Relaxed structures from a DFT study of Au on Pt's site in Pt (Fm-3m)

They can include metastable forms and reference structures, such as a clean host or a free molecule. Learned potentials proposed many of the starting structures, and made any amorphous part.

A periodic cell (AuPt107, net moment 27 μB), relaxed in r2SCAN:
108
Lattice="0 0 11.821 11.821 0 0 0 11.821 0" pbc="T T T"
Pt 3.942 0 0
Au 7.881 0 0
Pt 11.819 0 0
Pt 1.97 1.972 0
Pt 5.896 1.984 0
Pt 9.865 1.984 0
Pt 7.881 3.939 0
Pt 0.013 3.953 0
Pt 3.928 3.953 0
Pt 1.97 5.91 0
Pt 5.909 5.91 0
Pt 9.852 5.91 0
Pt 0.013 7.868 0
Pt 3.928 7.868 0
Pt 7.881 7.882 0
Pt 1.97 9.849 0
Pt 5.896 9.837 0
Pt 9.865 9.837 0
Pt 1.97 0 1.972
Pt 5.896 0 1.984
Pt 9.865 0 1.984
Pt 0.001 1.97 1.97
Pt 3.94 1.97 1.97
Pt 7.881 1.984 1.984
Pt 1.97 3.94 1.975
Pt 5.911 3.941 1.97
Pt 9.851 3.941 1.97
Pt 0 5.91 1.975
Pt 3.941 5.91 1.975
Pt 7.881 5.91 1.972
Pt 1.97 7.881 1.975
Pt 5.911 7.88 1.97
Pt 9.851 7.88 1.97
Pt 7.881 9.837 1.984
Pt 0.001 9.851 1.97
Pt 3.94 9.851 1.97
Pt 7.881 0 3.939
Pt 1.97 1.975 3.94
Pt 5.911 1.97 3.941
Pt 9.851 1.97 3.941
Pt -0.001 3.939 3.939
Pt 3.941 3.939 3.939
Pt 1.97 5.91 3.942
Pt 5.906 5.91 3.94
Pt 9.856 5.91 3.94
Pt -0.001 7.882 3.939
Pt 3.941 7.882 3.939
Pt 1.97 9.846 3.94
Pt 5.911 9.851 3.941
Pt 9.851 9.851 3.941
Pt 0.013 0 3.953
Pt 3.928 0 3.953
Pt 7.881 3.953 3.953
Pt 7.881 7.868 3.953
Pt 1.97 0 5.91
Pt 5.909 0 5.91
Pt 9.852 0 5.91
Pt 0 1.975 5.91
Pt 3.941 1.975 5.91
Pt 7.881 1.972 5.91
Pt 1.97 3.942 5.91
Pt 5.906 3.94 5.91
Pt 9.856 3.94 5.91
Pt 0.002 5.91 5.91
Pt 3.939 5.91 5.91
Pt 7.881 5.91 5.91
Pt 1.97 7.879 5.91
Pt 5.906 7.881 5.91
Pt 9.856 7.881 5.91
Pt 0 9.846 5.91
Pt 3.941 9.846 5.91
Pt 7.881 9.849 5.91
Pt 0.013 0 7.868
Pt 3.928 0 7.868
Pt 7.881 0 7.882
Pt 1.97 1.975 7.881
Pt 5.911 1.97 7.88
Pt 9.851 1.97 7.88
Pt -0.001 3.939 7.882
Pt 3.941 3.939 7.882
Pt 7.881 3.953 7.868
Pt 1.97 5.91 7.879
Pt 5.906 5.91 7.881
Pt 9.856 5.91 7.881
Pt -0.001 7.882 7.882
Pt 3.941 7.882 7.882
Pt 7.881 7.868 7.868
Pt 1.97 9.846 7.881
Pt 5.911 9.851 7.88
Pt 9.851 9.851 7.88
Pt 1.97 0 9.849
Pt 5.896 0 9.837
Pt 9.865 0 9.837
Pt 7.881 1.984 9.837
Pt 1.97 3.94 9.846
Pt 0 5.91 9.846
Pt 3.941 5.91 9.846
Pt 7.881 5.91 9.849
Pt 1.97 7.881 9.846
Pt 7.881 9.837 9.837
Pt 0.001 1.97 9.851
Pt 3.94 1.97 9.851
Pt 5.911 3.941 9.851
Pt 9.851 3.941 9.851
Pt 5.911 7.88 9.851
Pt 9.851 7.88 9.851
Pt 0.001 9.851 9.851
Pt 3.94 9.851 9.851
